Relaxed crystal structures

Sr3NiO5 (I4/mmm), relaxed in r2SCAN+U:
{"group": "I4/mmm", "cell": {"a": 7.844, "c": 9.904}, "sites": [["Sr", "4e", 0, 0, 0.2505], ["Sr", "8h", 0.2297, 0.2297, 0], ["Ni", "4d", 0, 0.5, 0.25], ["O", "2a", 0, 0, 0], ["O", "2b", 0, 0, 0.5], ["O", "16n", 0, 0.2991, 0.1672]]}

Sr3NiO5 (Immm), relaxed in r2SCAN+U:
{"group": "Immm", "cell": {"a": 3.754, "b": 5.727, "c": 11.549}, "sites": [["Sr", "2c", 0.5, 0.5, 0], ["Sr", "4j", 0.5, 0, 0.2093], ["Ni", "2a", 0, 0, 0], ["O", "8l", 0, 0.2375, 0.1193], ["O", "2b", 0.5, 0, 0]]}

Sr3NiO5 (C2/c), relaxed in r2SCAN+U:
{"group": "C2/c", "cell": {"a": 23.253, "b": 9.495, "c": 6.843, "beta": 100.18}, "sites": [["Sr", "4e", 0, 0.0702, 0.75], ["Sr", "8f", 0.1443, 0.1158, 0.1829], ["Sr", "8f", 0.2787, 0.0638, 0.6455], ["Sr", "8f", 0.4363, 0.0762, 0.0177], ["Sr", "8f", 0.8528, 0.7519, 0.3196], ["Ni", "4c", 0.25, 0.25, 0], ["Ni", "8f", 0.9553, 0.7508, 0.6211], ["O", "8f", 0.7943, 0.9178, 0.0967], ["O", "8f", 0.7511, 0.6857, 0.2716], ["O", "8f", 0.823, 0.6506, 0.9928], ["O", "8f", 0.9166, 0.9196, 0.5223], ["O", "8f", 0.8852, 0.6584, 0.6547], ["O", "8f", 0.9525, 0.6709, 0.3691], ["O", "4e", 0, 0.6006, 0.75], ["O", "8f", 0.0311, 0.8252, 0.6152]]}

Sr3NiO5 (Pmm2), relaxed in r2SCAN+U:
{"group": "Pmm2", "cell": {"a": 3.53, "b": 3.719, "c": 9.928}, "sites": [["Sr", "1a", 0, 0, 0], ["Sr", "1a", 0, 0, 0.3661], ["Sr", "1d", 0.5, 0.5, 0.6639], ["Ni", "1d", 0.5, 0.5, 0.1888], ["O", "1a", 0, 0, 0.607], ["O", "1a", 0, 0, 0.7548], ["O", "1c", 0.5, 0, 0.1878], ["O", "1d", 0.5, 0.5, 0.3894], ["O", "1d", 0.5, 0.5, 0.9972]]}

Sr3NiO5 (Pnma), relaxed in r2SCAN+U:
{"group": "Pnma", "cell": {"a": 12.155, "b": 5.868, "c": 7.238}, "sites": [["Sr", "4c", 0.907, 0.25, 0.9169], ["Sr", "4c", 0.3058, 0.25, 0.1111], ["Sr", "4c", 0.0815, 0.25, 0.3848], ["Ni", "4c", 0.6532, 0.25, 0.6998], ["O", "8d", 0.4454, 0.9659, 0.2101], ["O", "8d", 0.236, 0.5304, 0.3289], ["O", "4c", 0.1005, 0.25, 0.0326]]}

Sr3NiO5 (C2/m), relaxed in r2SCAN+U:
{"group": "C2/m", "cell": {"a": 6.108, "b": 16.062, "c": 5.999, "beta": 106.46}, "sites": [["Ni", "4g", 0, 0.0956, 0], ["Sr", "4g", 0, 0.3034, 0], ["Sr", "2b", 0, 0.5, 0], ["Sr", "4h", 0, 0.2029, 0.5], ["Sr", "2c", 0, 0, 0.5], ["O", "4i", 0.1646, 0, 0.1628], ["O", "8j", 0.2038, 0.1817, 0.2107], ["O", "8j", 0.1951, 0.1016, 0.7963]]}

Sr3NiO5 (P-1), relaxed in r2SCAN+U:
{"group": "P-1", "cell": {"a": 6.838, "b": 6.835, "c": 28.276, "alpha": 53.8, "beta": 53.77, "gamma": 88.51}, "sites": [["Ni", "1a", 0, 0, 0], ["Ni", "2i", -0.002, -0.0003, 0.2109], ["Ni", "2i", 0.0024, 0.0029, 0.4137], ["Ni", "1b", 0, 0, 0.5], ["Sr", "2i", -0.0128, -0.0064, 0.1082], ["Sr", "2i", 0.0081, 0.0092, 0.3111], ["Sr", "2i", 0.3749, 0.63, 0.1035], ["Sr", "2i", 0.2628, 0.6364, 0.2575], ["Sr", "2i", 0.3301, 0.6699, 0.3907], ["Sr", "2i", 0.3532, 0.7134, 0.5286], ["Sr", "2i", 0.3721, 0.6305, 0.6802], ["Sr", "2i", 0.2617, 0.6365, 0.8373], ["Sr", "2i", 0.3697, 0.7392, 0.9517], ["O", "2i", 0.1983, 0.8702, 0.0312], ["O", "2i", 0.6651, 0.7968, 0.1153], ["O", "2i", 0.125, 0.3278, 0.9757], ["O", "2i", 0.125, 0.7956, 0.1814], ["O", "2i", 0.6554, 0.857, 0.2419], ["O", "2i", 0.1944, 0.3271, 0.0958], ["O", "2i", 0.8742, 0.2049, 0.2393], ["O", "2i", 0.3347, 0.1319, 0.1824], ["O", "2i", 0.8107, 0.6774, 0.3239], ["O", "2i", 0.3327, 0.1966, 0.3038], ["O", "2i", 0.8491, 0.6723, 0.4472], ["O", "2i", 0.8162, 0.1478, 0.3844], ["O", "2i", 0.1765, 0.8734, 0.4515], ["O", "2i", 0.7057, 0.8337, 0.5245], ["O", "2i", 0.1285, 0.3071, 0.3974]]}

Sr3NiO5 (P4/mmm), relaxed in r2SCAN+U:
{"group": "P4/mmm", "cell": {"a": 3.785, "c": 8.734}, "sites": [["Ni", "1a", 0, 0, 0], ["O", "2f", 0, 0.5, 0], ["O", "2g", 0, 0, 0.2212], ["Sr", "2h", 0.5, 0.5, 0.2019], ["Sr", "1b", 0, 0, 0.5], ["O", "1d", 0.5, 0.5, 0.5]]}

Sr3NiO5 (P4/mmm), relaxed in r2SCAN+U:
{"group": "P4/mmm", "cell": {"a": 3.776, "c": 17.635}, "sites": [["O", "1a", 0, 0, 0], ["Sr", "1c", 0.5, 0.5, 0], ["Ni", "2g", 0, 0, 0.1116], ["O", "4i", 0, 0.5, 0.1068], ["O", "2g", 0, 0, 0.2191], ["Sr", "2h", 0.5, 0.5, 0.2076], ["Sr", "2g", 0, 0, 0.3571], ["O", "2h", 0.5, 0.5, 0.3567], ["O", "1b", 0, 0, 0.5], ["Sr", "1d", 0.5, 0.5, 0.5]]}

Sr3NiO5 (C2/m), relaxed in r2SCAN+U:
{"group": "C2/m", "cell": {"a": 12.832, "b": 3.798, "c": 11.339, "beta": 116.04}, "sites": [["Sr", "4i", 0.1755, 0, 0.211], ["Sr", "4i", 0.3912, 0, 0.5467], ["Sr", "4i", 0.3991, 0, 0.0984], ["Ni", "4i", 0.1151, 0, 0.685], ["O", "2a", 0, 0, 0], ["O", "2c", 0, 0, 0.5], ["O", "4i", 0.01, 0, 0.2673], ["O", "4i", 0.2285, 0, 0.866], ["O", "4i", 0.2366, 0, 0.6277], ["O", "4i", 0.3914, 0, 0.319]]}

Sr3NiO5 (P-1), relaxed in r2SCAN+U:
{"group": "P-1", "cell": {"a": 6.794, "b": 7.656, "c": 11.529, "alpha": 89.95, "beta": 115.77, "gamma": 73.64}, "sites": [["Sr", "2i", 0.3381, 0.9173, 0.2123], ["Sr", "2i", 0.3584, 0.409, 0.2248], ["Sr", "2i", 0.7866, 0.8042, 0.5466], ["Sr", "2i", 0.7931, 0.3011, 0.5505], ["Sr", "2i", 0.7689, 0.8196, 0.1089], ["Sr", "2i", 0.7665, 0.2984, 0.1077], ["Ni", "2i", 0.2354, 0.9405, 0.6807], ["Ni", "2i", 0.2373, 0.4407, 0.6848], ["O", "2i", -0.0032, 0.0993, -0.0004], ["O", "1b", 0, 0, 0.5], ["O", "1g", 0, 0.5, 0.5], ["O", "2i", 0.0077, 0.998, 0.2668], ["O", "2i", 0.0033, 0.5007, 0.2507], ["O", "2i", 0.4838, 0.8734, 0.8715], ["O", "2i", 0.4782, 0.3848, 0.8671], ["O", "2i", 0.4765, 0.878, 0.6229], ["O", "2i", 0.4741, 0.3838, 0.6246], ["O", "2i", 0.7668, 0.8081, 0.3208], ["O", "2i", 0.7754, 0.3071, 0.3243]]}

Sr3NiO5 (Pnnm), relaxed in r2SCAN+U:
{"group": "Pnnm", "cell": {"a": 11.522, "b": 11.329, "c": 3.799}, "sites": [["Ni", "4g", 0.1145, 0.1272, 0], ["O", "2a", 0, 0, 0], ["O", "2c", 0, 0.5, 0], ["O", "4g", 0.3919, 0.6262, 0], ["O", "4g", 0.2264, 0.2513, 0], ["O", "4g", 0.989, 0.2368, 0], ["O", "4g", 0.238, 0.0086, 0], ["Sr", "4g", 0.6101, 0.5997, 0], ["Sr", "4g", 0.4002, 0.853, 0], ["Sr", "4g", 0.1759, 0.6268, 0]]}

Sr3NiO5 (P21/m), relaxed in r2SCAN+U:
{"group": "P2_1/m", "cell": {"a": 6.842, "b": 5.53, "c": 6.822, "beta": 103.16}, "sites": [["Ni", "2e", 0.1816, 0.25, 0.1354], ["O", "2a", 0, 0, 0], ["O", "4f", 0.3561, 0.014, 0.2649], ["O", "2e", 0.303, 0.25, 0.9099], ["O", "2e", 0.0356, 0.25, 0.3554], ["Sr", "2e", 0.3092, 0.75, 0.9386], ["Sr", "2e", 0.059, 0.75, 0.3069], ["Sr", "2e", 0.3815, 0.25, 0.5784]]}

Sr3NiO5 (C2/m), relaxed in r2SCAN+U:
{"group": "C2/m", "cell": {"a": 13.062, "b": 3.837, "c": 11.522, "beta": 117.71}, "sites": [["Sr", "4i", 0.1097, 0, 0.8933], ["Sr", "4i", 0.1161, 0, 0.4485], ["Sr", "4i", 0.3249, 0, 0.7925], ["Ni", "4i", 0.3844, 0, 0.315], ["O", "4g", 0, 0.3105, 0], ["O", "4i", 0.0988, 0, 0.6562], ["O", "4i", 0.2663, 0, 0.1275], ["O", "4i", 0.2722, 0, 0.3814], ["O", "4i", 0.4824, 0, 0.7154]]}
